Relaxed structures from a DFT study of the reaction Cl* + H* → HCl(g) (recombinative desorption) at neighbouring atoms of two dimers in one row (Si-Cl and Si-H) on otherwise H-covered Si(001)-2×1

They can include metastable forms and reference structures, such as a clean host or a free molecule. Learned potentials proposed many of the starting structures, and made any amorphous part.

A slab (ClH47Si112), relaxed in r2SCAN+rVV10 with the first 64 atoms held:
160
Lattice="15.3748 0 0 0 15.3748 0 0 0 22.5" pbc="T T F"
H 1.922 0.789 6
H 5.766 0.789 6
H 9.609 0.789 6
H 13.453 0.789 6
H 1.922 3.055 6
H 5.766 3.055 6
H 9.609 3.055 6
H 13.453 3.055 6
H 1.922 4.633 6
H 5.766 4.633 6
H 9.609 4.633 6
H 13.453 4.633 6
H 1.922 6.899 6
H 5.766 6.899 6
H 9.609 6.899 6
H 13.453 6.899 6
H 1.922 8.476 6
H 5.766 8.476 6
H 9.609 8.476 6
H 13.453 8.476 6
H 1.922 10.742 6
H 5.766 10.742 6
H 9.609 10.742 6
H 13.453 10.742 6
H 1.922 12.32 6
H 5.766 12.32 6
H 9.609 12.32 6
H 13.453 12.32 6
H 1.922 14.586 6
H 5.766 14.586 6
H 9.609 14.586 6
H 13.453 14.586 6
Si 1.922 1.922 6.968
Si 5.766 1.922 6.968
Si 9.609 1.922 6.968
Si 13.453 1.922 6.968
Si 1.922 5.766 6.968
Si 5.766 5.766 6.968
Si 9.609 5.766 6.968
Si 13.453 5.766 6.968
Si 1.922 9.609 6.968
Si 5.766 9.609 6.968
Si 9.609 9.609 6.968
Si 13.453 9.609 6.968
Si 1.922 13.453 6.968
Si 5.766 13.453 6.968
Si 9.609 13.453 6.968
Si 13.453 13.453 6.968
Si 0 1.922 8.327
Si 3.844 1.922 8.327
Si 7.687 1.922 8.327
Si 11.531 1.922 8.327
Si 0 5.766 8.327
Si 3.844 5.766 8.327
Si 7.687 5.766 8.327
Si 11.531 5.766 8.327
Si 0 9.609 8.327
Si 3.844 9.609 8.327
Si 7.687 9.609 8.327
Si 11.531 9.609 8.327
Si 0 13.453 8.327
Si 3.844 13.453 8.327
Si 7.687 13.453 8.327
Si 11.531 13.453 8.327
Si 3.877 0 9.684
Si 7.655 0 9.684
Si 11.564 0 9.685
Si 15.342 0 9.684
Si 3.875 3.843 9.683
Si 7.654 3.844 9.684
Si 11.564 3.844 9.684
Si 15.342 3.844 9.684
Si 3.876 7.687 9.683
Si 7.654 7.687 9.684
Si 11.566 7.687 9.683
Si 15.343 7.687 9.684
Si 3.875 11.532 9.683
Si 7.654 11.531 9.684
Si 11.564 11.531 9.684
Si 15.342 11.531 9.684
Si 1.922 0 10.958
Si 9.609 0 10.959
Si 1.922 3.844 10.959
Si 9.609 3.844 10.958
Si 1.922 7.687 10.959
Si 9.611 7.687 10.955
Si 1.922 11.531 10.959
Si 9.609 11.531 10.958
Si 5.766 0 11.127
Si 13.453 0 11.126
Si 5.764 3.842 11.124
Si 13.453 3.843 11.126
Si 5.765 7.687 11.124
Si 13.454 7.687 11.127
Si 5.764 11.533 11.124
Si 13.453 11.532 11.126
Si 1.922 1.922 12.274
Si 9.609 1.922 12.275
Si 1.923 5.765 12.275
Si 9.614 5.768 12.273
Si 1.923 9.609 12.274
Si 9.614 9.606 12.273
Si 1.922 13.453 12.274
Si 9.609 13.453 12.275
Si 5.765 1.922 12.528
Si 13.453 1.922 12.528
Si 5.759 5.764 12.523
Si 13.456 5.765 12.528
Si 5.759 9.611 12.523
Si 13.457 9.61 12.527
Si 5.765 13.453 12.528
Si 13.453 13.453 12.528
Si 0.11 1.922 13.768
Si 3.734 1.922 13.768
Si 7.796 1.924 13.769
Si 11.422 1.922 13.768
Si 0.112 5.766 13.768
Si 3.734 5.766 13.77
Si 7.791 5.755 13.757
Si 11.427 5.764 13.769
Si 0.112 9.609 13.768
Si 3.734 9.609 13.77
Si 7.791 9.619 13.757
Si 11.426 9.611 13.769
Si 0.11 13.453 13.768
Si 3.734 13.453 13.768
Si 7.797 13.451 13.769
Si 11.422 13.453 13.768
Si 8.408 7.687 14.95
Si 0.718 0 14.987
Si 3.126 0 14.988
Si 8.404 0 14.988
Si 10.813 0 14.988
Si 0.718 3.843 14.988
Si 3.127 3.843 14.989
Si 8.406 3.845 14.991
Si 10.814 3.844 14.989
Si 0.721 7.687 14.988
Si 3.129 7.687 14.992
Si 10.82 7.687 14.985
Si 0.719 11.531 14.988
Si 3.127 11.531 14.989
Si 8.406 11.53 14.991
Si 10.814 11.531 14.989
H 0.182 0 16.381
H 3.662 0.001 16.381
H 7.87 -0.001 16.382
H 11.348 0 16.381
H 0.181 3.844 16.381
H 3.663 3.843 16.382
H 11.35 3.846 16.382
H 7.866 3.851 16.382
H 0.183 7.687 16.381
H 3.664 7.688 16.385
H 11.314 7.688 16.393
H 0.182 11.53 16.381
H 3.663 11.532 16.382
H 7.865 11.524 16.382
H 11.35 11.53 16.382
Cl 7.637 7.686 16.887

A slab (H46Si112), relaxed in r2SCAN+rVV10 with the first 64 atoms held:
158
Lattice="15.3748 0 0 0 15.3748 0 0 0 22.5" pbc="T T F"
H 1.922 0.789 6
H 5.766 0.789 6
H 9.609 0.789 6
H 13.453 0.789 6
H 1.922 3.055 6
H 5.766 3.055 6
H 9.609 3.055 6
H 13.453 3.055 6
H 1.922 4.633 6
H 5.766 4.633 6
H 9.609 4.633 6
H 13.453 4.633 6
H 1.922 6.899 6
H 5.766 6.899 6
H 9.609 6.899 6
H 13.453 6.899 6
H 1.922 8.476 6
H 5.766 8.476 6
H 9.609 8.476 6
H 13.453 8.476 6
H 1.922 10.742 6
H 5.766 10.742 6
H 9.609 10.742 6
H 13.453 10.742 6
H 1.922 12.32 6
H 5.766 12.32 6
H 9.609 12.32 6
H 13.453 12.32 6
H 1.922 14.586 6
H 5.766 14.586 6
H 9.609 14.586 6
H 13.453 14.586 6
Si 1.922 1.922 6.968
Si 5.766 1.922 6.968
Si 9.609 1.922 6.968
Si 13.453 1.922 6.968
Si 1.922 5.766 6.968
Si 5.766 5.766 6.968
Si 9.609 5.766 6.968
Si 13.453 5.766 6.968
Si 1.922 9.609 6.968
Si 5.766 9.609 6.968
Si 9.609 9.609 6.968
Si 13.453 9.609 6.968
Si 1.922 13.453 6.968
Si 5.766 13.453 6.968
Si 9.609 13.453 6.968
Si 13.453 13.453 6.968
Si 0 1.922 8.327
Si 3.844 1.922 8.327
Si 7.687 1.922 8.327
Si 11.531 1.922 8.327
Si 0 5.766 8.327
Si 3.844 5.766 8.327
Si 7.687 5.766 8.327
Si 11.531 5.766 8.327
Si 0 9.609 8.327
Si 3.844 9.609 8.327
Si 7.687 9.609 8.327
Si 11.531 9.609 8.327
Si 0 13.453 8.327
Si 3.844 13.453 8.327
Si 7.687 13.453 8.327
Si 11.531 13.453 8.327
Si 3.876 0.001 9.682
Si 7.654 0 9.681
Si 11.571 0.001 9.677
Si 15.344 0.001 9.682
Si 3.875 3.843 9.682
Si 7.654 3.843 9.681
Si 11.571 3.842 9.677
Si 15.344 3.843 9.682
Si 3.875 7.688 9.683
Si 7.657 7.691 9.689
Si 11.557 7.693 9.692
Si 15.34 7.687 9.683
Si 3.875 11.53 9.683
Si 7.656 11.528 9.689
Si 11.556 11.525 9.693
Si 15.34 11.531 9.683
Si 9.615 0.006 10.943
Si 9.615 3.837 10.943
Si 1.923 0 10.957
Si 1.923 3.844 10.957
Si 1.92 7.687 10.957
Si 9.602 7.703 10.983
Si 1.92 11.532 10.957
Si 9.6 11.515 10.984
Si 5.764 0.002 11.121
Si 13.457 0.001 11.122
Si 5.764 3.841 11.12
Si 13.457 3.842 11.121
Si 5.763 7.688 11.126
Si 13.453 7.688 11.126
Si 5.762 11.531 11.125
Si 13.453 11.531 11.126
Si 1.923 1.922 12.273
Si 9.613 1.921 12.266
Si 1.923 5.765 12.274
Si 9.621 5.76 12.255
Si 1.917 9.609 12.272
Si 1.923 13.453 12.273
Si 9.62 13.458 12.256
Si 9.62 9.608 12.355
Si 5.767 1.922 12.525
Si 13.455 1.922 12.524
Si 5.759 5.763 12.517
Si 13.457 5.763 12.522
Si 5.744 9.61 12.529
Si 13.462 9.609 12.529
Si 5.761 13.455 12.518
Si 13.456 13.455 12.523
Si 7.796 5.755 13.732
Si 7.798 13.461 13.735
Si 0.11 1.922 13.766
Si 3.736 1.922 13.766
Si 7.801 1.922 13.76
Si 11.423 1.922 13.762
Si 0.11 5.764 13.766
Si 3.735 5.765 13.767
Si 11.427 5.764 13.754
Si 0.112 9.61 13.77
Si 3.721 9.61 13.77
Si 7.727 9.616 13.842
Si 11.464 9.611 13.807
Si 0.11 13.455 13.765
Si 3.735 13.454 13.767
Si 11.426 13.454 13.755
Si 8.421 7.674 14.902
Si 8.416 11.549 14.923
Si 0.719 0.001 14.986
Si 3.127 0.001 14.986
Si 0.719 3.843 14.985
Si 3.127 3.843 14.986
Si 8.407 3.847 14.976
Si 10.814 3.847 14.979
Si 0.717 7.685 14.987
Si 3.125 7.685 14.989
Si 10.822 7.68 14.98
Si 0.717 11.534 14.987
Si 3.125 11.534 14.989
Si 10.818 11.54 14.983
Si 8.406 15.371 14.976
Si 10.814 15.372 14.979
H 0.184 0.001 16.38
H 3.663 0.001 16.38
H 0.184 3.843 16.379
H 3.663 3.844 16.38
H 11.349 3.849 16.373
H 7.867 3.856 16.368
H 11.326 7.639 16.384
H 0.181 7.685 16.38
H 3.66 7.687 16.383
H 0.18 11.534 16.38
H 3.66 11.533 16.383
H 11.332 11.581 16.383
H 7.867 15.363 16.368
H 11.349 15.372 16.373

A slab (H46Si112), relaxed in r2SCAN+rVV10 with the first 64 atoms held:
158
Lattice="15.3748 0 0 0 15.3748 0 0 0 22.5" pbc="T T F"
H 1.922 0.789 6
H 5.766 0.789 6
H 9.609 0.789 6
H 13.453 0.789 6
H 1.922 3.055 6
H 5.766 3.055 6
H 9.609 3.055 6
H 13.453 3.055 6
H 1.922 4.633 6
H 5.766 4.633 6
H 9.609 4.633 6
H 13.453 4.633 6
H 1.922 6.899 6
H 5.766 6.899 6
H 9.609 6.899 6
H 13.453 6.899 6
H 1.922 8.476 6
H 5.766 8.476 6
H 9.609 8.476 6
H 13.453 8.476 6
H 1.922 10.742 6
H 5.766 10.742 6
H 9.609 10.742 6
H 13.453 10.742 6
H 1.922 12.32 6
H 5.766 12.32 6
H 9.609 12.32 6
H 13.453 12.32 6
H 1.922 14.586 6
H 5.766 14.586 6
H 9.609 14.586 6
H 13.453 14.586 6
Si 1.922 1.922 6.968
Si 5.766 1.922 6.968
Si 9.609 1.922 6.968
Si 13.453 1.922 6.968
Si 1.922 5.766 6.968
Si 5.766 5.766 6.968
Si 9.609 5.766 6.968
Si 13.453 5.766 6.968
Si 1.922 9.609 6.968
Si 5.766 9.609 6.968
Si 9.609 9.609 6.968
Si 13.453 9.609 6.968
Si 1.922 13.453 6.968
Si 5.766 13.453 6.968
Si 9.609 13.453 6.968
Si 13.453 13.453 6.968
Si 0 1.922 8.327
Si 3.844 1.922 8.327
Si 7.687 1.922 8.327
Si 11.531 1.922 8.327
Si 0 5.766 8.327
Si 3.844 5.766 8.327
Si 7.687 5.766 8.327
Si 11.531 5.766 8.327
Si 0 9.609 8.327
Si 3.844 9.609 8.327
Si 7.687 9.609 8.327
Si 11.531 9.609 8.327
Si 0 13.453 8.327
Si 3.844 13.453 8.327
Si 7.687 13.453 8.327
Si 11.531 13.453 8.327
Si 3.88 0 9.686
Si 7.655 0 9.684
Si 11.568 0.002 9.68
Si 15.342 0 9.684
Si 3.872 3.842 9.678
Si 7.654 3.843 9.679
Si 11.573 3.843 9.677
Si 15.345 3.843 9.681
Si 3.879 7.691 9.684
Si 7.66 7.69 9.686
Si 11.57 7.69 9.681
Si 15.344 7.688 9.683
Si 3.87 11.533 9.682
Si 7.649 11.527 9.691
Si 11.545 11.521 9.703
Si 15.336 11.533 9.683
Si 9.615 3.82 10.941
Si 9.613 15.362 10.949
Si 1.923 0 10.957
Si 1.922 3.844 10.958
Si 1.924 7.691 10.958
Si 9.618 7.692 10.958
Si 1.916 11.536 10.956
Si 9.584 11.507 10.999
Si 5.76 3.838 11.112
Si 13.459 3.84 11.121
Si 5.77 7.704 11.127
Si 13.457 7.695 11.126
Si 5.754 11.547 11.124
Si 13.449 11.538 11.127
Si 5.769 15.372 11.131
Si 13.454 15.372 11.125
Si 9.639 5.754 12.238
Si 1.923 1.922 12.273
Si 9.612 1.91 12.268
Si 1.925 5.767 12.27
Si 1.918 9.614 12.271
Si 1.922 13.455 12.277
Si 9.6 13.451 12.277
Si 9.613 9.563 12.353
Si 5.767 1.926 12.525
Si 13.455 1.921 12.525
Si 5.742 5.767 12.495
Si 13.471 5.765 12.513
Si 5.75 9.631 12.529
Si 13.46 9.62 12.529
Si 5.784 13.458 12.542
Si 13.441 13.455 12.535
Si 7.78 5.749 13.7
Si 11.444 5.761 13.745
Si 0.111 1.922 13.766
Si 3.736 1.922 13.766
Si 7.8 1.934 13.763
Si 11.423 1.916 13.763
Si 0.116 5.767 13.767
Si 3.733 5.768 13.768
Si 0.112 9.616 13.77
Si 3.724 9.621 13.769
Si 11.459 9.661 13.804
Si 7.815 13.422 13.784
Si 11.407 13.443 13.77
Si 0.105 13.456 13.765
Si 3.74 13.456 13.765
Si 7.72 9.796 13.858
Si 8.508 7.769 14.581
Si 10.863 7.701 14.946
Si 0.719 0.001 14.986
Si 3.127 0 14.986
Si 8.394 0.001 14.977
Si 0.72 3.844 14.985
Si 3.128 3.843 14.985
Si 10.829 3.85 14.975
Si 8.424 3.865 14.973
Si 0.721 7.691 14.984
Si 3.13 7.693 14.984
Si 0.716 11.539 14.99
Si 3.124 11.542 14.992
Si 10.747 11.553 15.019
Si 10.803 15.372 14.983
Si 8.321 11.609 15.225
H 0.183 0.004 16.38
H 3.662 0.005 16.38
H 7.867 0.018 16.375
H 11.342 0.006 16.375
H 0.184 3.847 16.379
H 3.664 3.847 16.379
H 7.874 3.899 16.36
H 11.356 3.861 16.372
H 11.208 7.64 16.396
H 0.188 7.686 16.379
H 3.666 7.691 16.377
H 0.176 11.535 16.382
H 3.662 11.534 16.385
H 11.388 11.564 16.368

A slab (H46Si112), relaxed in r2SCAN+rVV10 with the first 64 atoms held:
158
Lattice="15.3748 0 0 0 15.3748 0 0 0 22.5" pbc="T T F"
H 1.922 0.789 6
H 5.766 0.789 6
H 9.609 0.789 6
H 13.453 0.789 6
H 1.922 3.055 6
H 5.766 3.055 6
H 9.609 3.055 6
H 13.453 3.055 6
H 1.922 4.633 6
H 5.766 4.633 6
H 9.609 4.633 6
H 13.453 4.633 6
H 1.922 6.899 6
H 5.766 6.899 6
H 9.609 6.899 6
H 13.453 6.899 6
H 1.922 8.476 6
H 5.766 8.476 6
H 9.609 8.476 6
H 13.453 8.476 6
H 1.922 10.742 6
H 5.766 10.742 6
H 9.609 10.742 6
H 13.453 10.742 6
H 1.922 12.32 6
H 5.766 12.32 6
H 9.609 12.32 6
H 13.453 12.32 6
H 1.922 14.586 6
H 5.766 14.586 6
H 9.609 14.586 6
H 13.453 14.586 6
Si 1.922 1.922 6.968
Si 5.766 1.922 6.968
Si 9.609 1.922 6.968
Si 13.453 1.922 6.968
Si 1.922 5.766 6.968
Si 5.766 5.766 6.968
Si 9.609 5.766 6.968
Si 13.453 5.766 6.968
Si 1.922 9.609 6.968
Si 5.766 9.609 6.968
Si 9.609 9.609 6.968
Si 13.453 9.609 6.968
Si 1.922 13.453 6.968
Si 5.766 13.453 6.968
Si 9.609 13.453 6.968
Si 13.453 13.453 6.968
Si 0 1.922 8.327
Si 3.844 1.922 8.327
Si 7.687 1.922 8.327
Si 11.531 1.922 8.327
Si 0 5.766 8.327
Si 3.844 5.766 8.327
Si 7.687 5.766 8.327
Si 11.531 5.766 8.327
Si 0 9.609 8.327
Si 3.844 9.609 8.327
Si 7.687 9.609 8.327
Si 11.531 9.609 8.327
Si 0 13.453 8.327
Si 3.844 13.453 8.327
Si 7.687 13.453 8.327
Si 11.531 13.453 8.327
Si 3.872 0.001 9.678
Si 7.654 0 9.679
Si 11.573 0.001 9.677
Si 15.345 0.001 9.681
Si 3.88 3.843 9.686
Si 7.655 3.843 9.684
Si 11.568 3.842 9.68
Si 15.342 3.843 9.684
Si 3.87 7.685 9.682
Si 7.649 7.691 9.691
Si 11.545 7.697 9.702
Si 15.336 7.686 9.683
Si 3.879 11.527 9.684
Si 7.66 11.529 9.686
Si 11.57 11.528 9.681
Si 15.344 11.53 9.683
Si 9.615 0.024 10.941
Si 9.613 3.857 10.949
Si 1.922 0 10.958
Si 1.923 3.844 10.957
Si 1.916 7.682 10.956
Si 9.584 7.712 10.999
Si 1.924 11.527 10.958
Si 9.618 11.527 10.958
Si 5.76 0.006 11.112
Si 13.459 0.003 11.121
Si 5.769 3.846 11.13
Si 13.453 3.846 11.125
Si 5.754 7.671 11.124
Si 13.449 7.68 11.127
Si 5.77 11.514 11.127
Si 13.457 11.523 11.126
Si 9.64 13.465 12.238
Si 1.923 1.922 12.273
Si 9.612 1.934 12.268
Si 1.922 5.763 12.277
Si 9.6 5.768 12.277
Si 1.918 9.604 12.271
Si 1.925 13.451 12.27
Si 9.614 9.656 12.354
Si 5.767 1.917 12.525
Si 13.455 1.923 12.525
Si 5.783 5.76 12.541
Si 13.441 5.763 12.535
Si 5.75 9.588 12.529
Si 13.461 9.598 12.529
Si 5.743 13.452 12.496
Si 13.471 13.453 12.513
Si 7.781 13.468 13.699
Si 11.444 13.457 13.745
Si 0.111 1.921 13.766
Si 3.736 1.921 13.766
Si 7.8 1.909 13.763
Si 11.423 1.927 13.763
Si 0.105 5.762 13.766
Si 3.74 5.763 13.765
Si 7.814 5.795 13.783
Si 11.407 5.776 13.77
Si 0.112 9.602 13.77
Si 3.724 9.597 13.769
Si 11.459 9.558 13.804
Si 0.116 13.451 13.766
Si 3.733 13.451 13.768
Si 7.72 9.423 13.859
Si 8.509 11.449 14.582
Si 10.864 11.518 14.947
Si 0.72 -0.001 14.985
Si 3.128 0 14.985
Si 0.719 3.843 14.986
Si 3.127 3.843 14.986
Si 8.393 3.841 14.977
Si 10.803 3.846 14.983
Si 0.716 7.68 14.99
Si 3.124 7.677 14.993
Si 10.748 7.665 15.019
Si 0.721 11.527 14.984
Si 3.13 11.525 14.984
Si 8.424 15.352 14.973
Si 10.829 15.369 14.975
Si 8.322 7.609 15.222
H 0.183 3.839 16.38
H 3.662 3.84 16.38
H 7.867 3.825 16.375
H 11.342 3.838 16.376
H 0.177 7.683 16.382
H 3.662 7.685 16.385
H 11.387 7.655 16.369
H 0.188 11.531 16.379
H 3.666 11.528 16.377
H 11.21 11.58 16.396
H 7.874 15.318 16.36
H 0.184 15.37 16.379
H 3.664 15.372 16.379
H 11.356 15.358 16.371

A slab (H46Si112), relaxed in r2SCAN+rVV10 with the first 64 atoms held:
158
Lattice="15.3748 0 0 0 15.3748 0 0 0 22.5" pbc="T T F"
H 1.922 0.789 6
H 5.766 0.789 6
H 9.609 0.789 6
H 13.453 0.789 6
H 1.922 3.055 6
H 5.766 3.055 6
H 9.609 3.055 6
H 13.453 3.055 6
H 1.922 4.633 6
H 5.766 4.633 6
H 9.609 4.633 6
H 13.453 4.633 6
H 1.922 6.899 6
H 5.766 6.899 6
H 9.609 6.899 6
H 13.453 6.899 6
H 1.922 8.476 6
H 5.766 8.476 6
H 9.609 8.476 6
H 13.453 8.476 6
H 1.922 10.742 6
H 5.766 10.742 6
H 9.609 10.742 6
H 13.453 10.742 6
H 1.922 12.32 6
H 5.766 12.32 6
H 9.609 12.32 6
H 13.453 12.32 6
H 1.922 14.586 6
H 5.766 14.586 6
H 9.609 14.586 6
H 13.453 14.586 6
Si 1.922 1.922 6.968
Si 5.766 1.922 6.968
Si 9.609 1.922 6.968
Si 13.453 1.922 6.968
Si 1.922 5.766 6.968
Si 5.766 5.766 6.968
Si 9.609 5.766 6.968
Si 13.453 5.766 6.968
Si 1.922 9.609 6.968
Si 5.766 9.609 6.968
Si 9.609 9.609 6.968
Si 13.453 9.609 6.968
Si 1.922 13.453 6.968
Si 5.766 13.453 6.968
Si 9.609 13.453 6.968
Si 13.453 13.453 6.968
Si 0 1.922 8.327
Si 3.844 1.922 8.327
Si 7.687 1.922 8.327
Si 11.531 1.922 8.327
Si 0 5.766 8.327
Si 3.844 5.766 8.327
Si 7.687 5.766 8.327
Si 11.531 5.766 8.327
Si 0 9.609 8.327
Si 3.844 9.609 8.327
Si 7.687 9.609 8.327
Si 11.531 9.609 8.327
Si 0 13.453 8.327
Si 3.844 13.453 8.327
Si 7.687 13.453 8.327
Si 11.531 13.453 8.327
Si 3.876 0 9.683
Si 7.656 0 9.684
Si 11.567 0 9.682
Si 15.343 0 9.683
Si 3.876 3.843 9.683
Si 7.655 3.844 9.684
Si 11.567 3.843 9.682
Si 15.343 3.843 9.683
Si 3.875 7.687 9.684
Si 7.656 7.688 9.686
Si 11.56 7.688 9.687
Si 15.341 7.687 9.683
Si 3.875 11.531 9.684
Si 7.656 11.53 9.686
Si 11.56 11.53 9.687
Si 15.341 11.531 9.683
Si 1.922 0 10.958
Si 9.612 0.002 10.954
Si 1.922 3.844 10.958
Si 9.612 3.842 10.954
Si 1.921 7.687 10.957
Si 9.606 7.691 10.968
Si 1.921 11.531 10.957
Si 9.606 11.528 10.968
Si 5.765 0.001 11.123
Si 13.455 0.001 11.124
Si 5.765 3.842 11.123
Si 13.455 3.843 11.124
Si 5.765 7.687 11.125
Si 13.452 7.687 11.125
Si 5.764 11.532 11.125
Si 13.452 11.532 11.126
Si 1.922 1.922 12.273
Si 9.611 1.921 12.27
Si 1.921 5.765 12.273
Si 9.613 5.764 12.272
Si 1.919 9.609 12.273
Si 9.61 9.61 12.3
Si 1.921 13.453 12.273
Si 9.613 13.455 12.273
Si 5.766 1.922 12.526
Si 13.454 1.922 12.526
Si 5.76 5.764 12.523
Si 13.455 5.763 12.525
Si 5.754 9.609 12.525
Si 13.455 9.609 12.527
Si 5.761 13.454 12.524
Si 13.455 13.455 12.525
Si 0.109 1.922 13.767
Si 3.735 1.922 13.767
Si 7.799 1.921 13.763
Si 11.422 1.922 13.765
Si 0.109 5.765 13.767
Si 3.733 5.765 13.768
Si 7.79 5.754 13.758
Si 11.426 5.762 13.765
Si 0.109 9.609 13.768
Si 3.728 9.609 13.768
Si 7.768 9.61 13.786
Si 11.435 9.61 13.779
Si 0.109 13.454 13.767
Si 3.733 13.453 13.767
Si 7.791 13.462 13.758
Si 11.426 13.457 13.765
Si 8.423 7.677 14.932
Si 8.422 11.54 14.937
Si 0.718 0 14.987
Si 3.126 0 14.987
Si 8.405 0.003 14.985
Si 10.813 0.001 14.986
Si 0.718 3.843 14.987
Si 3.126 3.843 14.987
Si 8.406 3.84 14.985
Si 10.814 3.842 14.985
Si 0.716 7.687 14.987
Si 3.125 7.687 14.988
Si 10.822 7.683 14.985
Si 0.716 11.532 14.987
Si 3.125 11.532 14.988
Si 10.82 11.536 14.985
H 0.182 0 16.38
H 3.661 0 16.381
H 7.867 0.003 16.378
H 11.348 0.003 16.379
H 0.182 3.843 16.38
H 3.661 3.844 16.381
H 7.868 3.84 16.377
H 11.348 3.842 16.379
H 0.18 7.686 16.38
H 3.66 7.688 16.381
H 11.347 7.673 16.382
H 0.18 11.532 16.38
H 3.66 11.531 16.381
H 11.346 11.546 16.382

A slab (ClH47Si112), relaxed in r2SCAN+rVV10 with the first 64 atoms held:
160
Lattice="15.3748 0 0 0 15.3748 0 0 0 25" pbc="T T F"
H 1.922 0.789 6
H 5.766 0.789 6
H 9.609 0.789 6
H 13.453 0.789 6
H 1.922 3.055 6
H 5.766 3.055 6
H 9.609 3.055 6
H 13.453 3.055 6
H 1.922 4.633 6
H 5.766 4.633 6
H 9.609 4.633 6
H 13.453 4.633 6
H 1.922 6.899 6
H 5.766 6.899 6
H 9.609 6.899 6
H 13.453 6.899 6
H 1.922 8.476 6
H 5.766 8.476 6
H 9.609 8.476 6
H 13.453 8.476 6
H 1.922 10.742 6
H 5.766 10.742 6
H 9.609 10.742 6
H 13.453 10.742 6
H 1.922 12.32 6
H 5.766 12.32 6
H 9.609 12.32 6
H 13.453 12.32 6
H 1.922 14.586 6
H 5.766 14.586 6
H 9.609 14.586 6
H 13.453 14.586 6
Si 1.922 1.922 6.968
Si 5.766 1.922 6.968
Si 9.609 1.922 6.968
Si 13.453 1.922 6.968
Si 1.922 5.766 6.968
Si 5.766 5.766 6.968
Si 9.609 5.766 6.968
Si 13.453 5.766 6.968
Si 1.922 9.609 6.968
Si 5.766 9.609 6.968
Si 9.609 9.609 6.968
Si 13.453 9.609 6.968
Si 1.922 13.453 6.968
Si 5.766 13.453 6.968
Si 9.609 13.453 6.968
Si 13.453 13.453 6.968
Si 0 1.922 8.327
Si 3.844 1.922 8.327
Si 7.687 1.922 8.327
Si 11.531 1.922 8.327
Si 0 5.766 8.327
Si 3.844 5.766 8.327
Si 7.687 5.766 8.327
Si 11.531 5.766 8.327
Si 0 9.609 8.327
Si 3.844 9.609 8.327
Si 7.687 9.609 8.327
Si 11.531 9.609 8.327
Si 0 13.453 8.327
Si 3.844 13.453 8.327
Si 7.687 13.453 8.327
Si 11.531 13.453 8.327
Si 3.877 0 9.684
Si 7.654 0 9.684
Si 11.564 0 9.685
Si 15.342 0 9.684
Si 3.875 3.843 9.683
Si 7.654 3.844 9.684
Si 11.564 3.844 9.684
Si 15.342 3.844 9.684
Si 3.876 7.687 9.683
Si 7.654 7.687 9.684
Si 11.566 7.687 9.683
Si 15.343 7.687 9.684
Si 3.875 11.532 9.683
Si 7.654 11.531 9.684
Si 11.564 11.531 9.684
Si 15.342 11.531 9.684
Si 1.922 0 10.958
Si 9.609 0 10.959
Si 1.922 3.844 10.959
Si 9.609 3.844 10.958
Si 1.922 7.687 10.959
Si 9.611 7.687 10.955
Si 1.921 11.531 10.959
Si 9.609 11.531 10.958
Si 5.766 0 11.127
Si 13.453 0 11.126
Si 5.764 3.842 11.124
Si 13.453 3.843 11.126
Si 5.765 7.687 11.124
Si 13.454 7.687 11.127
Si 5.764 11.533 11.124
Si 13.453 11.532 11.126
Si 1.922 1.922 12.274
Si 9.609 1.922 12.275
Si 1.923 5.765 12.275
Si 9.614 5.768 12.273
Si 1.923 9.609 12.274
Si 9.614 9.606 12.273
Si 1.922 13.453 12.274
Si 9.609 13.452 12.275
Si 5.765 1.922 12.528
Si 13.453 1.922 12.528
Si 5.759 5.764 12.523
Si 13.456 5.765 12.528
Si 5.759 9.611 12.523
Si 13.457 9.61 12.527
Si 5.765 13.453 12.528
Si 13.453 13.453 12.528
Si 0.11 1.922 13.768
Si 3.734 1.922 13.768
Si 7.796 1.924 13.769
Si 11.422 1.922 13.768
Si 0.112 5.766 13.768
Si 3.734 5.766 13.77
Si 7.791 5.755 13.757
Si 11.427 5.764 13.769
Si 0.112 9.609 13.768
Si 3.734 9.609 13.77
Si 7.791 9.619 13.757
Si 11.426 9.611 13.769
Si 0.11 13.453 13.768
Si 3.734 13.453 13.768
Si 7.796 13.451 13.769
Si 11.422 13.453 13.768
Si 8.408 7.687 14.95
Si 0.718 0 14.987
Si 3.126 0 14.988
Si 8.404 0 14.988
Si 10.813 0 14.988
Si 0.718 3.843 14.988
Si 3.127 3.843 14.989
Si 8.406 3.845 14.991
Si 10.814 3.844 14.989
Si 0.721 7.687 14.988
Si 3.129 7.687 14.992
Si 10.82 7.687 14.985
Si 0.719 11.531 14.988
Si 3.127 11.531 14.989
Si 8.406 11.53 14.991
Si 10.814 11.531 14.989
H 0.182 0 16.381
H 3.662 0.001 16.381
H 7.87 -0.001 16.381
H 11.348 0 16.381
H 0.181 3.844 16.381
H 3.663 3.843 16.382
H 11.35 3.845 16.382
H 7.866 3.851 16.382
H 0.183 7.687 16.38
H 3.664 7.688 16.385
H 11.314 7.688 16.393
H 0.182 11.53 16.381
H 3.663 11.532 16.382
H 7.865 11.524 16.382
H 11.35 11.53 16.382
Cl 7.637 7.686 16.887
